Relaxed structures from a DFT study of Ag substituting for Al at the Σ3 (112)[1-10] symmetric tilt grain boundary in CsCl-type RuAl

They can include metastable forms and reference structures, such as a clean host or a free molecule. Learned potentials proposed many of the starting structures, and made any amorphous part.

A periodic cell (88 Al and 88 Ru atoms), relaxed in r2SCAN with the first 24 atoms held:
176
Lattice="8.4373 5.1668 0 -8.4373 5.1668 0 0 0 27.0687" pbc="T T T"
Al 1.055 0.953 0
Ru -3.164 3.517 0
Ru 1.055 3.517 0
Ru 5.273 3.517 0
Al -3.164 6.119 0
Al 1.055 6.119 0
Al 5.273 6.119 0
Ru 1.055 8.684 0
Ru -5.273 5.135 1.256
Ru -1.054 5.135 1.256
Ru 3.164 5.135 1.256
Ru 7.382 5.135 1.256
Al -1.054 2.572 1.362
Al 3.164 2.572 1.362
Al -1.055 7.739 1.362
Al 3.164 7.739 1.362
Al -1.054 2.572 25.707
Al 3.164 2.572 25.707
Al -1.055 7.739 25.707
Al 3.164 7.739 25.707
Ru -5.273 5.135 25.813
Ru -1.054 5.135 25.813
Ru 3.164 5.135 25.813
Ru 7.382 5.135 25.813
Ru 1.053 1.68 2.454
Al -3.165 4.267 2.513
Al 1.053 4.268 2.513
Al 5.271 4.267 2.513
Ru -3.167 6.846 2.453
Ru 1.053 6.847 2.452
Ru 5.272 6.846 2.454
Al 1.054 9.435 2.513
Al -1.056 0.874 3.741
Ru -5.274 3.452 3.734
Ru -1.056 3.454 3.735
Ru 3.162 3.453 3.734
Al -5.274 6.041 3.74
Al -1.057 6.04 3.735
Al 3.16 6.041 3.739
Ru -1.057 8.618 3.728
Al -3.165 2.572 4.918
Al 1.053 2.572 4.918
Ru -7.381 5.164 4.924
Ru -3.163 5.161 4.923
Ru 1.052 5.162 4.924
Ru 5.269 5.163 4.923
Al -3.164 7.737 4.913
Al 1.051 7.738 4.913
Al -1.054 9.478 6.141
Ru -1.056 1.734 6.162
Al -5.27 4.324 6.161
Al -1.055 4.316 6.168
Al 3.159 4.323 6.161
Ru -5.272 6.905 6.159
Ru -1.055 6.892 6.153
Ru 3.161 6.905 6.159
Ru 5.271 3.434 7.349
Al 1.06 0.853 7.354
Ru -3.164 3.434 7.363
Ru 1.055 3.434 7.364
Al -3.16 6.015 7.361
Al 1.05 6.014 7.361
Al 5.268 6.02 7.354
Ru 1.059 8.599 7.351
Al -1.054 2.588 8.613
Al 3.176 2.6 8.602
Ru -5.268 5.176 8.589
Ru -1.055 5.152 8.61
Ru 3.16 5.177 8.589
Ru 7.383 5.155 8.552
Al -1.053 7.742 8.566
Al 3.155 7.767 8.603
Ru 1.07 1.725 9.786
Al -3.157 4.297 9.792
Al 1.051 4.297 9.791
Al 5.292 4.308 9.765
Ru -3.145 6.891 9.792
Ru 1.038 6.891 9.792
Ru 5.261 6.892 9.787
Al 1.039 9.475 9.766
Al -1.053 0.864 10.898
Ru -5.317 3.535 11.046
Ru 3.209 3.535 11.046
Al -1.052 6.019 11.025
Al -5.261 6.097 11.006
Al 3.155 6.097 11.007
Ru -1.054 8.633 11.052
Ru -1.053 3.4 11.184
Al -3.278 2.64 12.116
Al 1.171 2.639 12.115
Al -3.184 7.767 12.175
Al 1.077 7.766 12.175
Ru -7.477 5.229 12.263
Ru -3.176 5.204 12.262
Ru 1.069 5.202 12.262
Ru 5.37 5.229 12.263
Al -1.054 1.646 13.533
Al -5.317 4.269 13.533
Al 3.21 4.269 13.534
Al -1.055 4.377 13.533
Ru -5.307 6.844 13.534
Ru 3.198 6.846 13.533
Ru -1.055 6.953 13.533
Ru -1.054 9.384 13.534
Ru -7.479 5.234 14.803
Ru -3.177 5.206 14.806
Ru 1.067 5.205 14.805
Ru 5.37 5.232 14.803
Al -3.184 7.769 14.891
Al 1.077 7.769 14.891
Al -3.278 2.642 14.95
Al 1.172 2.643 14.951
Ru -1.054 3.403 15.884
Ru -5.317 3.537 16.02
Ru 3.21 3.537 16.02
Al -1.054 6.02 16.043
Ru -1.054 8.634 16.014
Al -5.262 6.099 16.061
Al 3.154 6.099 16.061
Al -1.054 0.865 16.169
Ru 1.069 1.727 17.28
Al -3.157 4.299 17.276
Al 1.052 4.299 17.276
Al 5.292 4.31 17.302
Ru -3.146 6.893 17.274
Ru 1.037 6.893 17.275
Ru 5.26 6.894 17.28
Al 1.039 9.477 17.301
Al -1.054 2.59 18.454
Al 3.175 2.602 18.465
Ru -5.268 5.178 18.478
Ru -1.053 5.155 18.457
Ru 3.161 5.178 18.479
Ru 7.383 5.158 18.516
Al -1.055 7.745 18.501
Al 3.153 7.769 18.465
Al 1.061 0.854 19.714
Ru -3.165 3.435 19.704
Ru 1.053 3.435 19.703
Ru 5.27 3.435 19.718
Al -3.159 6.016 19.706
Al 1.051 6.015 19.707
Al 5.268 6.021 19.714
Ru 1.057 8.601 19.716
Ru -1.055 1.735 20.907
Al -5.271 4.325 20.907
Al -1.056 4.318 20.899
Al 3.157 4.325 20.907
Ru -5.271 6.907 20.91
Ru -1.055 6.894 20.914
Ru 3.163 6.906 20.91
Al -1.056 9.479 20.927
Ru -7.382 5.164 22.144
Ru -3.164 5.162 22.144
Ru 1.051 5.162 22.145
Ru 5.268 5.164 22.146
Al -3.164 2.573 22.151
Al 1.054 2.573 22.151
Al -3.163 7.737 22.155
Al 1.052 7.739 22.154
Al -1.057 0.874 23.327
Ru -5.274 3.453 23.335
Ru -1.056 3.453 23.334
Ru 3.163 3.453 23.335
Al -5.275 6.042 23.329
Al -1.057 6.04 23.333
Al 3.159 6.042 23.329
Ru -1.056 8.618 23.341
Ru 1.052 1.68 24.615
Al -3.165 4.267 24.555
Al 1.054 4.268 24.555
Al 5.272 4.268 24.555
Ru -3.167 6.846 24.616
Ru 1.053 6.847 24.617
Ru 5.272 6.846 24.614
Al 1.054 9.435 24.555

A periodic cell (88 Al and 88 Ru atoms), relaxed in r2SCAN with the first 24 atoms held:
176
Lattice="8.4373 5.1668 0 -8.4373 5.1668 0 0 0 27.0687" pbc="T T T"
Al 1.055 0.953 0
Ru -3.164 3.517 0
Ru 1.055 3.517 0
Ru 5.273 3.517 0
Al -3.164 6.119 0
Al 1.055 6.119 0
Al 5.273 6.119 0
Ru 1.055 8.684 0
Ru -5.273 5.135 1.256
Ru -1.054 5.135 1.256
Ru 3.164 5.135 1.256
Ru 7.382 5.135 1.256
Al -1.054 2.572 1.362
Al 3.164 2.572 1.362
Al -1.055 7.739 1.362
Al 3.164 7.739 1.362
Al -1.054 2.572 25.707
Al 3.164 2.572 25.707
Al -1.055 7.739 25.707
Al 3.164 7.739 25.707
Ru -5.273 5.135 25.813
Ru -1.054 5.135 25.813
Ru 3.164 5.135 25.813
Ru 7.382 5.135 25.813
Ru 1.053 1.678 2.456
Al -3.165 4.267 2.516
Al 1.053 4.267 2.517
Al 5.272 4.267 2.517
Ru -3.165 6.845 2.456
Ru 1.053 6.845 2.456
Ru 5.272 6.845 2.456
Al 1.053 9.433 2.517
Al -1.056 0.874 3.745
Ru -5.275 3.452 3.738
Ru -1.056 3.452 3.738
Ru 3.163 3.452 3.738
Al -5.275 6.041 3.745
Al -1.056 6.041 3.745
Al 3.162 6.041 3.745
Ru -1.056 8.619 3.738
Al -3.166 2.569 4.92
Al 1.053 2.569 4.92
Ru -7.383 5.16 4.93
Ru -3.165 5.16 4.93
Ru 1.054 5.16 4.93
Ru 5.273 5.16 4.93
Al -3.166 7.736 4.92
Al 1.053 7.736 4.92
Ru -1.056 1.737 6.168
Al -5.274 4.322 6.17
Al -1.055 4.322 6.17
Al 3.164 4.322 6.17
Ru -5.275 6.904 6.168
Ru -1.056 6.904 6.168
Ru 3.163 6.904 6.168
Al -1.055 9.488 6.17
Al 1.054 0.846 7.363
Ru -3.164 3.43 7.364
Ru 1.055 3.43 7.364
Ru 5.273 3.43 7.365
Al -3.165 6.013 7.363
Al 1.054 6.012 7.363
Al 5.272 6.013 7.363
Ru 1.055 8.597 7.364
Al -1.054 2.599 8.613
Al 3.164 2.599 8.613
Ru -5.274 5.175 8.603
Ru -1.055 5.175 8.603
Ru 3.163 5.175 8.603
Ru 7.382 5.175 8.603
Al -1.054 7.765 8.613
Al 3.164 7.765 8.613
Ru 1.055 1.715 9.795
Al -3.164 4.293 9.788
Al 1.055 4.293 9.787
Al 5.274 4.293 9.788
Ru -3.164 6.882 9.795
Ru 1.055 6.882 9.795
Ru 5.273 6.882 9.795
Al 1.055 9.459 9.787
Al -1.055 0.901 11.017
Al -5.273 6.068 11.017
Al -1.055 6.068 11.017
Al 3.164 6.068 11.017
Ru -5.273 3.49 11.077
Ru -1.054 3.49 11.077
Ru 3.164 3.489 11.077
Ru -1.054 8.656 11.077
Al -3.165 2.595 12.171
Al 1.054 2.595 12.172
Al -3.165 7.761 12.171
Al 1.054 7.762 12.172
Ru -7.385 5.198 12.275
Ru -3.166 5.198 12.275
Ru 1.053 5.198 12.275
Ru 5.271 5.198 12.274
Ru -1.058 1.654 13.534
Al -5.276 4.219 13.533
Al -1.058 4.219 13.533
Al 3.161 4.219 13.533
Ru -5.276 6.821 13.534
Ru -1.058 6.821 13.534
Ru 3.161 6.82 13.534
Al -1.059 9.386 13.533
Ru -7.387 5.204 14.791
Ru -3.168 5.205 14.792
Ru 1.051 5.204 14.791
Ru 5.269 5.205 14.792
Al -3.164 2.601 14.894
Al 1.055 2.601 14.894
Al -3.164 7.768 14.894
Al 1.054 7.768 14.894
Ru -5.273 3.495 15.989
Ru -1.054 3.495 15.989
Ru 3.165 3.495 15.989
Ru -1.054 8.661 15.989
Al -1.057 0.906 16.051
Al -5.276 6.073 16.051
Al -1.057 6.073 16.051
Al 3.162 6.073 16.051
Ru 1.053 1.72 17.271
Al -3.162 4.298 17.279
Al 1.056 4.298 17.279
Al 5.275 4.298 17.279
Ru -3.166 6.887 17.271
Ru 1.053 6.887 17.271
Ru 5.272 6.888 17.271
Al 1.056 9.464 17.279
Al -1.056 2.603 18.455
Al 3.162 2.603 18.455
Ru -5.273 5.179 18.465
Ru -1.054 5.179 18.465
Ru 3.164 5.179 18.465
Ru 7.383 5.179 18.465
Al -1.057 7.769 18.455
Al 3.162 7.769 18.455
Al 1.055 0.849 19.704
Ru -3.166 3.434 19.703
Ru 1.053 3.434 19.702
Ru 5.271 3.434 19.702
Al -3.163 6.016 19.704
Al 1.055 6.016 19.704
Al 5.274 6.016 19.704
Ru 1.053 8.6 19.702
Ru -1.055 1.739 20.9
Al -5.276 4.324 20.898
Al -1.057 4.324 20.898
Al 3.162 4.324 20.898
Ru -5.273 6.906 20.9
Ru -1.055 6.906 20.9
Ru 3.164 6.906 20.9
Al -1.057 9.491 20.898
Al -3.164 2.57 22.148
Al 1.054 2.57 22.148
Ru -7.385 5.161 22.138
Ru -3.166 5.161 22.138
Ru 1.053 5.161 22.138
Ru 5.271 5.161 22.138
Al -3.164 7.737 22.148
Al 1.055 7.737 22.148
Al -1.058 0.875 23.323
Ru -5.274 3.452 23.331
Ru -1.055 3.452 23.331
Ru 3.163 3.452 23.331
Al -5.276 6.041 23.323
Al -1.058 6.042 23.323
Al 3.161 6.042 23.323
Ru -1.055 8.619 23.331
Ru 1.053 1.678 24.614
Al -3.164 4.267 24.552
Al 1.054 4.267 24.552
Al 5.273 4.267 24.552
Ru -3.166 6.844 24.614
Ru 1.053 6.845 24.614
Ru 5.272 6.845 24.614
Al 1.054 9.433 24.552

A slab (1 Ag, 87 Al and 88 Ru atoms, net moment 11.1 μB), relaxed in r2SCAN with the first 24 atoms held:
176
Lattice="8.4373 5.1668 0 -8.4373 5.1668 0 0 0 38.54" pbc="T T F"
Al -1.054 2.571 17.3
Al 3.165 2.571 17.3
Al -1.054 7.738 17.3
Al 3.165 7.738 17.3
Ru -5.272 5.135 17.399
Ru -1.054 5.135 17.399
Ru 3.165 5.136 17.399
Ru 7.383 5.135 17.399
Al 1.055 0.956 18.665
Ru -3.163 3.521 18.657
Ru 1.055 3.522 18.657
Ru 5.274 3.521 18.657
Al -3.163 6.123 18.665
Al 1.055 6.123 18.665
Al 5.274 6.123 18.665
Ru 1.055 8.688 18.657
Ru -5.272 5.139 19.915
Ru -1.054 5.139 19.915
Ru 3.165 5.139 19.915
Ru 7.383 5.139 19.915
Al -1.054 2.576 20.02
Al 3.165 2.576 20.02
Al -1.054 7.743 20.02
Al 3.165 7.743 20.02
Al -3.165 2.477 6.499
Al 1.054 2.477 6.499
Ru -7.38 5.082 6.529
Ru -3.161 5.082 6.529
Ru 1.057 5.082 6.529
Ru 5.276 5.082 6.529
Al -3.165 7.643 6.499
Al 1.054 7.643 6.499
Ru -5.274 3.548 7.521
Ru -1.055 3.548 7.521
Ru 3.163 3.548 7.522
Ru -1.055 8.715 7.522
Al -1.052 0.948 7.648
Al -5.271 6.114 7.648
Al -1.052 6.114 7.648
Al 3.166 6.114 7.648
Ru 1.056 1.721 8.864
Al -3.163 4.294 8.901
Al 1.056 4.294 8.901
Al 5.274 4.294 8.901
Ru -3.162 6.888 8.864
Ru 1.056 6.888 8.864
Ru 5.275 6.888 8.864
Al 1.056 9.461 8.901
Al -1.053 2.615 10.022
Al 3.166 2.615 10.022
Al -1.053 7.782 10.022
Al 3.166 7.782 10.022
Ru -5.272 5.185 10.065
Ru -1.054 5.185 10.065
Ru 3.165 5.185 10.065
Ru 7.383 5.185 10.065
Al 1.056 0.852 11.297
Ru -3.163 3.432 11.286
Ru 1.055 3.432 11.286
Ru 5.274 3.432 11.286
Al -3.163 6.018 11.297
Al 1.056 6.019 11.297
Al 5.275 6.019 11.297
Ru 1.055 8.599 11.286
Ru -1.053 1.729 12.478
Al -5.273 4.315 12.492
Al -1.054 4.315 12.492
Al 3.164 4.315 12.492
Ru -5.272 6.896 12.478
Ru -1.053 6.896 12.478
Ru 3.165 6.896 12.478
Al -1.054 9.481 12.492
Al -3.163 2.566 13.734
Al 1.056 2.566 13.734
Ru -7.383 5.157 13.729
Ru -3.164 5.157 13.729
Ru 1.054 5.157 13.729
Ru 5.273 5.157 13.729
Al -3.163 7.733 13.734
Al 1.056 7.733 13.734
Al -1.056 0.874 14.909
Ru -5.273 3.45 14.921
Ru 3.164 3.45 14.921
Ru -1.054 3.45 14.921
Al -5.275 6.041 14.909
Al -1.056 6.041 14.908
Al 3.163 6.041 14.908
Ru -1.054 8.617 14.921
Al -3.164 4.267 16.141
Al 1.055 4.267 16.141
Al 5.273 4.267 16.141
Al 1.054 9.434 16.141
Ru 1.054 1.68 16.205
Ru -3.165 6.847 16.205
Ru 1.054 6.847 16.205
Ru 5.272 6.847 16.205
Ru 1.054 1.69 21.118
Ru -3.164 6.856 21.119
Ru 1.053 6.856 21.12
Ru 5.272 6.856 21.118
Al -3.165 4.277 21.178
Al 1.055 4.277 21.177
Al 5.273 4.276 21.178
Al 1.054 9.443 21.177
Al -1.056 0.876 22.4
Ru -5.273 3.457 22.396
Ru -1.054 3.456 22.39
Ru 3.164 3.458 22.396
Al -5.275 6.044 22.399
Al -1.056 6.045 22.407
Al 3.163 6.044 22.399
Ru -1.054 8.623 22.396
Al -3.161 2.583 23.59
Al 1.053 2.583 23.59
Ru -7.382 5.171 23.594
Ru -3.166 5.174 23.595
Ru 1.057 5.174 23.595
Ru 5.272 5.171 23.595
Al -3.162 7.751 23.595
Al 1.054 7.751 23.595
Ru -1.054 1.727 24.824
Al -5.275 4.318 24.826
Al -1.054 4.309 24.803
Al 3.167 4.318 24.826
Ru -5.274 6.902 24.821
Ru -1.054 6.903 24.836
Ru 3.167 6.902 24.821
Al -1.054 9.482 24.822
Al 1.056 0.86 26.034
Ru -3.162 3.442 26.044
Ru 1.055 3.443 26.044
Al -3.172 6.033 26.036
Al 1.066 6.033 26.036
Al 5.276 6.027 26.035
Ru 5.281 3.445 26.054
Ru 1.05 8.612 26.055
Al -1.053 2.575 27.242
Al 3.17 2.592 27.247
Ru -1.053 5.16 27.213
Al 3.162 7.759 27.247
Ru 7.384 5.15 27.259
Ru -5.275 5.17 27.256
Ru 3.169 5.17 27.256
Al -1.053 7.765 27.295
Ru 1.065 1.744 28.467
Al -3.159 4.345 28.492
Al 1.054 4.346 28.492
Al 5.287 4.336 28.524
Ru -3.162 6.923 28.478
Ru 1.055 6.923 28.478
Ru 5.266 6.91 28.468
Al 1.046 9.504 28.524
Al -1.053 5.98 29.536
Al -1.053 0.85 29.592
Al -5.264 6.037 29.63
Al 3.157 6.037 29.63
Ru -1.053 3.441 29.656
Ru -5.26 3.473 29.672
Ru 3.153 3.474 29.672
Ru -1.053 8.585 29.844
Al -3.156 2.703 30.86
Al 1.051 2.703 30.861
Al -3.241 7.864 30.91
Al 1.136 7.865 30.912
Ru -7.384 5.325 31.045
Ru -3.133 5.285 31.018
Ru 1.024 5.287 31.019
Ru 5.275 5.325 31.047
Ru -1.054 1.591 31.937
Ru -1.053 6.692 31.873
Ru -5.327 6.796 32.001
Ru 3.223 6.794 32.001
Al -1.055 4.107 32.051
Al -5.226 4.203 32.053
Al 3.116 4.202 32.053
Ag -1.054 9.292 32.537

A slab (1 Ag, 87 Al and 88 Ru atoms, net moment 10.3 μB), relaxed in r2SCAN with the first 24 atoms held:
176
Lattice="8.4373 5.1668 0 -8.4373 5.1668 0 0 0 38.54" pbc="T T F"
Al -1.054 2.571 17.3
Al 3.165 2.571 17.3
Al -1.054 7.738 17.3
Al 3.165 7.738 17.3
Ru -5.272 5.135 17.399
Ru -1.054 5.135 17.399
Ru 3.165 5.136 17.399
Ru 7.383 5.135 17.399
Al 1.055 0.956 18.665
Ru -3.163 3.521 18.657
Ru 1.055 3.522 18.657
Ru 5.274 3.521 18.657
Al -3.163 6.123 18.665
Al 1.055 6.123 18.665
Al 5.274 6.123 18.665
Ru 1.055 8.688 18.657
Ru -5.272 5.139 19.915
Ru -1.054 5.139 19.915
Ru 3.165 5.139 19.915
Ru 7.383 5.139 19.915
Al -1.054 2.576 20.02
Al 3.165 2.576 20.02
Al -1.054 7.743 20.02
Al 3.165 7.743 20.02
Al 1.091 2.515 6.511
Ru -7.339 5.099 6.533
Ru 1.02 5.101 6.531
Al -3.163 7.511 6.486
Al 1.016 7.68 6.51
Ru -3.164 4.921 6.641
Ru 5.274 5.017 6.645
Ru -5.254 3.598 7.543
Ru -1.076 3.594 7.545
Ru 3.224 3.564 7.515
Ru -1.113 8.731 7.515
Al -0.966 0.982 7.633
Al 3.079 6.151 7.634
Al -5.268 6.139 7.664
Al -1.055 6.136 7.661
Ru 5.276 6.872 8.644
Ru 1.078 1.746 8.879
Al 1.067 4.309 8.894
Ru -3.162 6.861 8.873
Ru 1.034 6.914 8.879
Al 1.044 9.475 8.897
Al -3.162 4.281 8.983
Al 5.276 4.259 8.99
Al -1.064 2.605 10.022
Al 3.178 2.621 10.037
Ru 3.166 5.197 10.049
Al -1.065 7.789 10.037
Al 3.178 7.771 10.021
Ru -5.284 5.183 10.064
Ru -1.041 5.183 10.065
Ru 7.383 5.198 10.051
Al 5.275 6.032 11.237
Al 1.05 0.855 11.303
Ru -3.163 3.416 11.298
Ru 1.056 3.437 11.281
Ru 5.274 3.43 11.317
Al -3.162 6.009 11.305
Al 1.064 6.022 11.302
Ru 1.055 8.604 11.282
Ru -1.061 1.729 12.474
Al -5.277 4.314 12.492
Al -1.049 4.314 12.493
Al 3.157 4.32 12.486
Ru -5.272 6.894 12.48
Ru -1.053 6.894 12.479
Ru 3.174 6.896 12.474
Al -1.048 9.486 12.487
Al -3.162 2.562 13.744
Al 1.053 2.566 13.731
Ru -7.384 5.157 13.732
Ru -3.164 5.15 13.727
Ru 1.056 5.157 13.732
Ru 5.273 5.158 13.714
Al -3.162 7.725 13.747
Al 1.059 7.732 13.731
Al -1.059 0.874 14.907
Ru -5.274 3.449 14.922
Ru -1.052 3.449 14.923
Ru 3.164 3.451 14.92
Al -5.273 6.041 14.909
Al -1.058 6.041 14.909
Al 3.166 6.041 14.907
Ru -1.052 8.618 14.92
Al -3.164 4.266 16.141
Al 1.055 4.266 16.142
Al 5.273 4.268 16.134
Al 1.054 9.433 16.143
Ru 1.054 1.68 16.204
Ru -3.165 6.846 16.206
Ru 1.053 6.847 16.204
Ru 5.272 6.846 16.206
Ru 1.054 1.69 21.119
Ru -3.165 6.856 21.119
Ru 1.054 6.856 21.119
Ru 5.272 6.856 21.119
Al -3.164 4.276 21.178
Al 1.055 4.277 21.177
Al 5.273 4.275 21.174
Al 1.053 9.444 21.177
Al -1.055 0.877 22.399
Ru -5.274 3.458 22.395
Ru -1.054 3.458 22.396
Ru 3.164 3.457 22.395
Al -5.275 6.044 22.402
Al -1.056 6.044 22.402
Al 3.161 6.044 22.399
Ru -1.055 8.624 22.396
Al -3.164 2.584 23.591
Al 1.056 2.584 23.592
Ru -7.383 5.172 23.595
Ru -3.164 5.172 23.596
Ru 1.054 5.172 23.596
Ru 5.273 5.171 23.589
Al -3.164 7.749 23.593
Al 1.054 7.751 23.592
Ru -1.052 1.736 24.821
Al -5.274 4.32 24.826
Al -1.054 4.319 24.826
Al 3.165 4.32 24.823
Ru -5.273 6.903 24.827
Ru -1.054 6.902 24.827
Ru 3.163 6.903 24.821
Al -1.056 9.486 24.823
Al 1.053 0.861 26.033
Ru -3.163 3.443 26.048
Ru 1.058 3.444 26.049
Al -3.163 6.027 26.035
Al 1.058 6.028 26.034
Al 5.274 6.023 26.013
Ru 1.053 8.611 26.049
Ru 5.274 3.441 26.051
Al -1.048 2.589 27.246
Al 3.159 7.756 27.247
Al 3.167 2.591 27.258
Ru -5.276 5.169 27.259
Ru -1.05 5.169 27.259
Ru 3.169 5.167 27.255
Ru 7.38 5.166 27.255
Al -1.056 7.757 27.257
Ru 5.274 6.895 28.433
Ru 1.057 1.745 28.469
Al -3.162 4.34 28.506
Al 1.065 4.341 28.511
Al 5.275 4.327 28.514
Ru -3.163 6.905 28.473
Ru 1.053 6.912 28.469
Al 1.048 9.508 28.511
Al -1.053 0.866 29.64
Al 3.163 6.034 29.64
Ru -5.283 3.463 29.67
Ru -1.043 3.461 29.671
Ru 3.166 3.458 29.686
Al -5.269 6.032 29.656
Al -1.058 6.031 29.655
Ru -1.055 8.622 29.687
Al -3.163 2.653 30.761
Al 1.042 2.662 30.901
Al -3.164 7.822 30.894
Al 1.072 7.829 30.901
Ru -7.393 5.272 31.011
Ru -3.165 5.266 31.016
Ru 1.061 5.273 31.011
Ru 5.272 5.269 31.032
Ru -1.12 1.651 32.025
Al -5.318 4.234 32.039
Al -1.013 4.232 32.039
Al 3.143 4.22 32.05
Ru -5.287 6.83 32.027
Ru -1.038 6.829 32.025
Ru 3.233 6.819 32.026
Al -1.039 9.386 32.049
Ag -3.165 3.24 33.3

A slab (1 Ag, 87 Al and 88 Ru atoms, net moment 11.2 μB), relaxed in r2SCAN with the first 24 atoms held:
176
Lattice="8.4373 5.1668 0 -8.4373 5.1668 0 0 0 38.54" pbc="T T F"
Al -1.054 2.571 17.3
Al 3.165 2.571 17.3
Al -1.054 7.738 17.3
Al 3.165 7.738 17.3
Ru -5.272 5.135 17.399
Ru -1.054 5.135 17.399
Ru 3.165 5.136 17.399
Ru 7.383 5.135 17.399
Al 1.055 0.956 18.665
Ru -3.163 3.521 18.657
Ru 1.055 3.522 18.657
Ru 5.274 3.521 18.657
Al -3.163 6.123 18.665
Al 1.055 6.123 18.665
Al 5.274 6.123 18.665
Ru 1.055 8.688 18.657
Ru -5.272 5.139 19.915
Ru -1.054 5.139 19.915
Ru 3.165 5.139 19.915
Ru 7.383 5.139 19.915
Al -1.054 2.576 20.02
Al 3.165 2.576 20.02
Al -1.054 7.743 20.02
Al 3.165 7.743 20.02
Ag -3.161 2.394 6.005
Al 1.101 2.471 6.486
Ru -7.324 5.063 6.539
Ru 1.005 5.064 6.539
Al -3.164 7.543 6.487
Al 1.009 7.637 6.485
Ru -3.162 5.027 6.602
Ru 5.277 4.96 6.663
Ru -5.272 3.597 7.49
Ru -1.055 3.597 7.492
Ru 3.196 3.557 7.518
Ru -1.085 8.725 7.518
Al -0.973 0.971 7.622
Al 3.09 6.138 7.622
Al -5.266 6.143 7.673
Al -1.057 6.142 7.671
Ru 5.277 6.849 8.698
Ru 1.069 1.74 8.868
Al -3.162 4.282 8.947
Al 1.065 4.304 8.91
Ru -3.161 6.874 8.883
Ru 1.045 6.907 8.868
Al 1.049 9.47 8.91
Al 5.276 4.247 9.003
Al -1.063 2.612 10.008
Al 3.169 2.621 10.04
Al -1.055 7.788 10.039
Al 3.179 7.778 10.007
Ru -5.279 5.184 10.063
Ru -1.044 5.185 10.063
Ru 3.168 5.197 10.053
Ru 7.383 5.198 10.053
Al 1.054 0.853 11.3
Ru -3.162 3.414 11.282
Ru 1.053 3.434 11.285
Ru 5.274 3.425 11.326
Al -3.161 6.004 11.304
Al 1.062 6.02 11.299
Al 5.276 6.026 11.255
Ru 1.06 8.6 11.284
Ru -1.057 1.729 12.472
Al -5.272 4.313 12.49
Al -1.054 4.313 12.49
Al 3.155 4.319 12.488
Ru -5.27 6.893 12.482
Ru -1.053 6.894 12.482
Ru 3.172 6.896 12.472
Al -1.044 9.486 12.487
Al -3.162 2.562 13.736
Al 1.056 2.565 13.732
Ru -3.164 5.149 13.727
Ru -7.381 5.156 13.731
Ru 1.054 5.156 13.731
Ru 5.274 5.156 13.718
Al 1.058 7.732 13.732
Al -3.162 7.723 13.753
Al -1.057 0.874 14.906
Ru -5.273 3.448 14.921
Ru -1.053 3.448 14.921
Ru 3.164 3.451 14.921
Al -5.273 6.04 14.91
Al -1.057 6.04 14.91
Al 3.165 6.04 14.906
Ru -1.052 8.617 14.921
Al -3.164 4.265 16.14
Al 1.055 4.266 16.142
Al 5.273 4.268 16.136
Al 1.055 9.432 16.142
Ru 1.054 1.679 16.204
Ru -3.165 6.845 16.207
Ru 1.054 6.846 16.204
Ru 5.272 6.845 16.205
Ru 1.054 1.69 21.119
Ru -3.165 6.856 21.119
Ru 1.054 6.856 21.119
Ru 5.272 6.856 21.119
Al -3.164 4.277 21.177
Al 1.054 4.277 21.177
Al 5.273 4.277 21.177
Al 1.054 9.444 21.177
Al -1.056 0.877 22.4
Ru -5.273 3.458 22.395
Ru -1.055 3.457 22.395
Ru 3.164 3.457 22.395
Al -5.275 6.044 22.4
Al -1.056 6.044 22.4
Al 3.163 6.044 22.4
Ru -1.055 8.624 22.395
Al -3.164 2.584 23.592
Al 1.055 2.584 23.592
Ru -7.383 5.172 23.595
Ru -3.164 5.172 23.595
Ru 1.054 5.172 23.595
Ru 5.273 5.172 23.595
Al -3.164 7.751 23.592
Al 1.055 7.751 23.592
Ru -1.054 1.735 24.824
Al -5.273 4.319 24.824
Al -1.054 4.318 24.824
Al 3.164 4.319 24.824
Ru -5.272 6.902 24.824
Ru -1.054 6.902 24.824
Ru 3.165 6.902 24.824
Al -1.054 9.485 24.824
Al 1.056 0.861 26.032
Ru -3.163 3.444 26.049
Ru 1.056 3.444 26.049
Ru 5.274 3.444 26.049
Al -3.163 6.028 26.032
Al 1.056 6.028 26.032
Al 5.275 6.028 26.032
Ru 1.056 8.611 26.049
Al -1.053 2.589 27.25
Al 3.165 2.589 27.25
Ru -5.272 5.167 27.255
Ru -1.053 5.167 27.255
Ru 3.165 5.167 27.255
Ru 7.384 5.167 27.255
Al -1.053 7.756 27.25
Al 3.165 7.756 27.25
Ru 1.056 1.743 28.466
Al -3.162 4.339 28.51
Al 1.057 4.339 28.51
Al 5.275 4.339 28.51
Ru -3.163 6.91 28.466
Ru 1.056 6.91 28.466
Ru 5.274 6.91 28.466
Al 1.057 9.505 28.51
Al -1.054 0.86 29.638
Al -5.272 6.027 29.638
Al -1.054 6.026 29.638
Al 3.165 6.027 29.638
Ru -5.272 3.454 29.677
Ru -1.053 3.454 29.677
Ru 3.165 3.454 29.677
Ru -1.053 8.62 29.677
Al -3.162 2.676 30.885
Al 1.057 2.676 30.885
Al -3.162 7.843 30.885
Al 1.057 7.843 30.885
Ru -7.383 5.277 31.017
Ru -3.164 5.277 31.017
Ru 1.054 5.277 31.017
Ru 5.273 5.277 31.017
Ru -1.053 1.644 32.009
Al -5.274 4.206 32.041
Al -1.056 4.206 32.041
Al 3.163 4.206 32.041
Ru -5.272 6.811 32.009
Ru -1.053 6.811 32.009
Ru 3.166 6.811 32.009
Al -1.056 9.372 32.041
